Relaxed point defects in Pd20Sn13 (C2)

Each is one defect in a periodic cell, named by the atoms that it adds and removes. Nearby atoms may have rearranged, and its site needn't be the most stable one. Unless it was free, the lattice is the bulk crystal's, which may come from another functional.

One Pd vacancy (Pd39Sn26), relaxed in r2SCAN:
65
Lattice="0 -8.8502 0 7.6658 -4.4251 -0.0043 -0.0303 0 17.1008" pbc="T T T"
Pd 0.002 -4.48 0.014
Pd 7.654 -4.52 -0.004
Pd 3.9 -2.309 0.03
Sn 1.282 -6.715 1.345
Sn 5.264 -4.847 1.334
Sn 5.269 -8.548 1.35
Pd 6.291 -11.12 1.544
Pd 2.577 -9.05 1.459
Pd 2.562 -4.374 1.498
Sn 0.794 -2.279 1.471
Pd 7.579 -8.874 2.899
Pd 3.748 -6.715 2.868
Pd 7.62 -4.485 2.88
Sn 3.8 -2.271 2.858
Pd 5.012 -4.423 4.147
Pd 4.977 -9.005 4.214
Sn 6.752 -11.125 4.347
Pd 1.362 -2.249 4.263
Sn 2.296 -8.544 4.364
Sn 6.349 -6.712 4.434
Sn 2.32 -4.808 4.367
Pd 0.045 -4.471 5.74
Pd 3.79 -2.353 5.688
Pd 3.726 -6.662 5.754
Pd 0 -0.077 5.754
Sn 4.793 -8.914 7.038
Pd 6.349 -11.069 7.059
Sn 4.905 -4.483 7.104
Sn 1.397 -2.257 7.082
Sn 1.365 -6.731 7.201
Pd 6.376 -6.746 7.247
Pd 3.815 -11.034 8.528
Pd 0.039 -8.864 8.504
Pd 0.172 -4.526 8.505
Pd 3.801 -6.792 8.555
Sn 6.277 -10.904 9.825
Pd 1.244 -2.225 9.842
Pd 5.179 -4.493 9.922
Sn 2.82 -8.918 10.017
Sn 6.239 -6.943 10.001
Pd 1.26 -6.787 10.033
Sn 2.565 -4.505 10.066
Pd 7.581 -8.944 11.321
Pd 3.844 -6.683 11.428
Pd 3.876 -2.269 11.355
Pd -0.003 -0.144 11.358
Sn 5.317 -4.182 12.723
Sn 1.285 -2.293 12.683
Sn 5.313 -9.3 12.763
Sn 0.851 -6.742 12.753
Pd 2.632 -8.837 12.863
Pd 6.28 -6.753 12.855
Pd 2.588 -4.598 12.954
Sn 3.821 -6.733 14.24
Pd -0.013 -4.541 14.225
Pd 3.861 -2.305 14.228
Pd 0.032 -0.118 14.218
Pd 5.045 -8.807 15.642
Pd 1.341 -6.732 15.565
Sn 6.831 -6.728 15.636
Pd 5.063 -4.632 15.6
Sn 6.347 -11.141 15.768
Sn 2.353 -9.312 15.751
Sn 2.357 -4.154 15.771
Pd 3.734 -6.695 17.067

One interstitial C atom (CPd40Sn26), relaxed in r2SCAN with the lattice free:
67
Lattice="0.0049 8.8638 0.0095 7.6804 -4.4276 -0.0037 15.3746 -17.7375 -17.2209" pbc="T T T"
Pd 19.302 -11.203 -17.183
Sn 20.691 -17.437 -15.888
Sn 16.679 -15.622 -15.93
Sn 20.675 -13.732 -15.892
Pd 18.004 -17.936 -15.78
Sn 16.223 -11.165 -15.752
Pd 14.017 -15.582 -15.679
Pd 17.964 -13.281 -15.737
Pd 19.182 -15.632 -14.379
Pd 15.322 -13.358 -14.353
Sn 19.217 -11.15 -14.375
Pd 15.369 -8.946 -14.384
Pd 12.691 -8.855 -13.082
Pd 12.769 -13.465 -13.003
Pd 16.787 -11.213 -12.967
Sn 17.695 -13.799 -12.941
Sn 17.749 -8.616 -12.876
Sn 14.491 -6.748 -12.887
Sn 14.079 -11.159 -12.848
Pd 15.36 -9.038 -11.57
Pd 15.46 -13.413 -11.465
Pd 11.521 -11.146 -11.477
Pd 11.557 -6.696 -11.523
Pd 14.164 -6.832 -10.15
Sn 9.17 -7.01 -10.113
Pd 10.124 -4.488 -10.062
Sn 12.796 -4.504 -10.142
C 14.156 -8.958 -9.996
Sn 11.98 -8.898 -10.002
Pd 14.186 -11.054 -9.949
Sn 9.136 -2.001 -9.893
Pd 11.573 -6.556 -8.59
Pd 15.262 -4.509 -8.619
Pd 11.574 -2.384 -8.584
Pd 7.693 -4.379 -8.487
Pd 8.906 -6.667 -7.358
Sn 13.962 -6.487 -7.251
Sn 13.921 -11.388 -7.121
Pd 12.885 -8.929 -7.073
Sn 10.49 -4.479 -7.096
Pd 8.962 -2.285 -7.089
Sn 10.264 -8.889 -6.974
Pd 7.631 -0.082 -5.761
Pd 11.555 -6.679 -5.746
Pd 7.774 -4.564 -5.702
Pd 11.522 -2.256 -5.691
Sn 8.993 -6.726 -4.436
Sn 8.575 -2.31 -4.355
Sn 5.392 -4.155 -4.347
Sn 5.362 -0.455 -4.326
Pd 6.313 2.11 -4.29
Pd 10.36 -4.416 -4.242
Pd 10.331 -0.16 -4.119
Pd 7.76 -4.552 -2.864
Pd 3.923 -2.303 -2.869
Pd 7.711 -0.101 -2.88
Sn 3.881 2.118 -2.87
Pd 9.076 -2.298 -1.563
Pd 5.106 0.031 -1.476
Sn 6.876 2.125 -1.481
Pd 5.118 4.229 -1.503
Sn 2.409 -0.464 -1.362
Sn 6.412 -2.3 -1.31
Sn 2.411 4.705 -1.335
Pd 3.798 2.154 -0.057
Pd 7.696 4.315 -0.01
Pd 0.028 4.391 -0.005

One interstitial B atom (BPd40Sn26), relaxed in r2SCAN with the lattice free:
67
Lattice="7.6413 -4.4443 0.0186 -15.3012 -0.0327 0.0036 0.0244 0.0785 -17.1773" pbc="T T T"
Pd 3.878 -2.197 -17.126
Sn -6.324 -2.246 -15.876
Sn -2.356 -4.119 -15.812
Sn -2.335 -0.402 -15.83
Pd 2.63 -4.349 -15.705
Sn 0.862 -2.246 -15.715
Pd -8.997 -2.276 -15.646
Pd -12.699 -0.142 -15.638
Pd -3.803 -2.248 -14.304
Sn 3.853 -2.224 -14.31
Pd -7.587 -0.117 -14.33
Pd -0.04 -0.053 -14.313
Pd -10.178 -0.106 -13.029
Pd 5.008 -4.3 -12.896
Sn -8.428 -2.28 -12.867
Pd 1.407 -2.27 -12.945
Sn -5.302 -0.394 -12.88
Sn -5.309 -4.142 -12.775
Sn -1.283 -2.201 -12.8
Pd -11.487 -2.106 -11.493
Pd 0.058 -4.344 -11.412
Pd -3.823 -2.172 -11.448
Pd -0.04 -0.143 -11.445
Pd -8.966 -2.156 -10.251
Sn -2.522 -4.272 -10.166
Sn 1.482 -2.439 -10.116
Sn -2.752 0.033 -10.135
Sn -6.222 -1.919 -9.994
Pd -12.798 0.017 -9.971
Pd -1.084 -2.005 -9.447
Pd -7.675 -4.011 -8.694
Pd 3.783 -2.441 -8.602
Pd -3.886 -2.126 -8.613
Pd -7.709 -0.105 -8.581
B -0.471 -1.069 -7.544
Pd 1.184 -2.284 -7.273
Sn -9.111 -2.041 -7.303
Pd -2.326 -0.17 -7.096
Sn -12.519 -0.073 -7.149
Sn -5.022 -0.07 -7.06
Sn -1.8 -3.063 -6.989
Pd -6.406 -2.282 -7.032
Pd 3.873 -2.23 -5.78
Pd 0.162 -0.174 -5.747
Pd -7.656 -0.115 -5.678
Pd -3.942 -2.322 -5.625
Sn 5.349 -4.179 -4.359
Sn 1.29 -2.312 -4.384
Sn -6.731 -2.342 -4.318
Pd -1.413 -2.334 -4.261
Sn -9.936 -0.541 -4.245
Pd -5.011 -0.151 -4.192
Pd -12.626 -0.063 -4.15
Pd 3.907 -2.361 -2.854
Pd 0.006 -0.054 -2.876
Sn -3.81 -2.316 -2.827
Pd -7.578 -0.068 -2.84
Pd -6.279 -2.322 -1.532
Sn -0.826 -2.305 -1.467
Pd -2.585 -0.21 -1.461
Pd -2.579 -4.453 -1.449
Sn 2.376 -4.166 -1.323
Sn -8.935 -2.355 -1.282
Sn -12.913 -0.476 -1.343
Pd -3.871 -2.348 -0.025
Pd 0.032 -0.123 -0.002
Pd -7.655 -0.045 0.003

One Sn vacancy (Pd40Sn25), relaxed in r2SCAN:
65
Lattice="0 -8.8502 0 7.6658 -4.4251 -0.0043 -0.0303 0 17.1008" pbc="T T T"
Pd 0.033 -0.156 0.047
Pd 7.663 -8.876 0.082
Pd 3.917 -2.285 0.051
Sn 5.255 -8.718 1.405
Sn 1.332 -6.748 1.357
Sn 5.252 -4.771 1.396
Pd 2.627 -4.455 1.422
Pd 6.358 -11.177 1.521
Pd 2.604 -9.038 1.491
Sn 1.011 -2.338 1.568
Pd 3.88 -6.673 2.881
Pd 0.118 -4.679 2.92
Pd 7.58 -4.561 2.871
Pd 3.871 -2.381 2.935
Pd 5.164 -8.915 4.168
Sn 6.428 -11.282 4.284
Sn 2.468 -8.771 4.312
Sn 2.626 -4.587 4.279
Pd 1.218 -2.305 4.311
Sn 6.225 -6.459 4.381
Pd 0.046 -8.878 5.692
Pd 3.728 -6.62 5.7
Pd 0.094 -4.564 5.695
Pd 3.789 -2.363 5.689
Pd 6.367 -11.184 7.037
Sn 5.101 -8.884 6.962
Sn 1.36 -6.501 7.131
Sn 4.795 -4.478 7.135
Sn 1.377 -2.49 7.087
Pd 2.49 -8.906 7.217
Pd 6.39 -6.598 7.194
Pd 7.604 -8.902 8.5
Pd 3.801 -6.672 8.546
Pd 7.625 -4.427 8.531
Pd 3.806 -2.274 8.525
Sn 6.242 -10.905 9.842
Pd 1.221 -2.232 9.86
Sn 2.792 -8.899 10.015
Sn 6.218 -6.927 10.008
Pd 1.224 -6.746 9.984
Pd 5.173 -4.484 10.002
Sn 2.553 -4.495 10.072
Pd 7.593 -8.941 11.35
Pd 3.858 -11.087 11.367
Pd 3.819 -6.722 11.421
Pd 0.041 -0.128 11.393
Sn 1.277 -2.295 12.726
Sn 5.336 -9.312 12.791
Sn 0.873 -6.737 12.754
Sn 5.349 -4.155 12.764
Pd 2.648 -8.853 12.916
Pd 6.271 -6.748 12.876
Pd 2.621 -4.593 12.938
Sn 3.847 -6.728 14.257
Pd 0.035 -4.506 14.266
Pd 3.885 -2.325 14.269
Pd 0.036 -0.123 14.27
Pd 5.089 -8.839 15.612
Pd 1.379 -6.723 15.566
Pd 5.07 -4.642 15.641
Sn 6.815 -6.734 15.731
Sn 6.392 -11.168 15.791
Sn 2.384 -9.295 15.786
Sn 2.366 -4.148 15.771
Pd 3.815 -6.772 17.096

One interstitial H atom (HPd40Sn26), relaxed in r2SCAN with the lattice free:
67
Lattice="0.0039 -8.8419 0.0019 -7.6677 -4.4175 0.0004 -15.3117 -17.6733 -17.1679" pbc="T T T"
Pd -19.077 -24.391 -17.13
Sn -21.689 -28.814 -15.855
Sn -17.691 -26.969 -15.82
Sn -17.688 -21.808 -15.826
Pd -20.384 -26.489 -15.692
Pd -20.388 -22.293 -15.678
Sn -14.481 -19.971 -15.709
Pd -16.685 -24.389 -15.621
Sn -19.156 -24.391 -14.31
Pd -15.321 -22.194 -14.301
Pd -19.179 -19.974 -14.3
Pd -15.358 -17.782 -14.306
Pd -17.916 -22.268 -13.012
Sn -12.977 -22.547 -12.853
Pd -13.929 -19.989 -12.917
Pd -17.964 -17.639 -12.925
Sn -16.144 -24.402 -12.842
Sn -16.612 -19.949 -12.757
Sn -12.983 -17.412 -12.785
Pd -11.507 -19.914 -11.476
Pd -15.245 -22.151 -11.416
Pd -15.344 -17.821 -11.45
Pd -11.521 -15.494 -11.429
Sn -10.243 -17.697 -10.182
Sn -13.88 -20.167 -10.086
Pd -16.588 -15.517 -10.149
Sn -10.452 -13.285 -10.066
Pd -12.866 -17.715 -9.935
Sn -13.923 -15.285 -9.916
Pd -8.881 -15.473 -9.844
Pd -7.762 -13.133 -8.651
Pd -11.499 -15.449 -8.599
Pd -15.232 -13.309 -8.572
Pd -11.454 -11.106 -8.604
Pd -14.058 -19.796 -7.313
Sn -9.026 -10.896 -7.292
H -6.898 -13.597 -7.239
Pd -10.164 -13.321 -7.153
Sn -12.164 -17.706 -7.132
Sn -9.088 -15.786 -7.09
Pd -6.333 -11.245 -7.058
Sn -12.794 -13.3 -7.045
Pd -7.734 -8.949 -5.771
Pd -11.465 -15.481 -5.685
Pd -7.719 -13.396 -5.682
Pd -11.454 -11.102 -5.749
Sn -6.369 -6.702 -4.421
Pd -9.051 -15.594 -4.25
Pd -5.008 -13.234 -4.309
Sn -10.02 -12.998 -4.332
Sn -6.801 -11.151 -4.344
Sn -9.981 -9.324 -4.295
Pd -5.059 -9.01 -4.184
Pd -7.586 -13.392 -2.859
Sn -3.825 -11.156 -2.861
Pd -7.636 -8.94 -2.877
Pd -3.832 -6.708 -2.865
Pd -6.288 -11.138 -1.554
Pd -2.585 -9.041 -1.504
Sn -8.491 -6.717 -1.464
Pd -2.587 -4.393 -1.476
Sn -5.285 -8.56 -1.344
Sn -1.282 -6.72 -1.307
Sn -5.282 -4.874 -1.342
Pd -7.665 -8.887 -0.003
Pd -3.895 -2.288 -0.04
Pd -0.003 -0.105 0.001
